Cubic Mg3As2P4 from first principles

Mg3As2P4 was modelled from Mg3Sb2P4 (P-43m; itself a randomly generated crystal) by replacing Sb by As.

How was it computed?
Our DFT code relaxed the cell in r2SCAN, with our DFT code's soft PAW datasets, plane waves to 500 eV, Gaussian smearing of 0.1 eV. A copy was also relaxed with LDA (our DFT code), the machine-learned potential SevenNet-0 and PBE (Quantum ESPRESSO).

Computing times, on virtual CPUs of a shared Intel Xeon (Granite Rapids) server
Method | k-points | One run
r2SCAN (our DFT code) | 5×5×5 | 51 s on 1 CPU
r2SCAN (VASP) | 5×5×5 | not given
LDA (our DFT code) | 5×5×5 | 29 s on 1 CPU
PBE (Quantum ESPRESSO) | 5×5×5 | not given
MS2 (VASP) | 5×5×5 | not given
SevenNet-0 | n/a | under 1 s on 1 CPU
One run is the wall time to compute the 9-atom cell from scratch, at fixed geometry with those k-points, plus any analysis of its bands, orbitals and charges, which differs between methods.

A machine-learned potential finds that this structure, once disturbed, distorts and gains at least 14 meV per atom. The density of states is a broadened average over interpolated bands, and can be 20% or more from the value at the Fermi level itself. The formation energy's elemental references include orthorhombic P.

What does the calculation predict?
Property | Method and value
Formation energy (eV/atom) | r2SCAN gives −0.157, LDA gives −0.104, SevenNet-0 gives −0.161
Volume per atom (Å³) | r2SCAN gives 22.44, LDA gives 21.64, SevenNet-0 gives 21.55, PBE gives 22.93
Density of states at E_F (states/eV per atom) | r2SCAN gives 0.21, LDA gives 0.24, PBE gives 0.21

It has no band gap in r2SCAN, and the states at the Fermi level are mainly P p and As p.

What is known of its stability?
At 0 K, LDA finds it unstable, with imaginary vibration at the zone centre (down to 97i cm⁻¹).

Where are the atoms?
The crystal is cubic (P-43m). Its primitive cell in extended XYZ format, in Å:
9
Lattice="5.8667 0 0 0 5.8667 0 0 0 5.8667" pbc="T T T"
Mg 0 2.933 0
Mg 2.933 0 0
Mg 0 0 2.933
P 4.369 4.369 1.497
P 1.497 1.497 1.497
P 4.369 1.497 4.369
P 1.497 4.369 4.369
As 0 0 0
As 2.933 2.933 2.933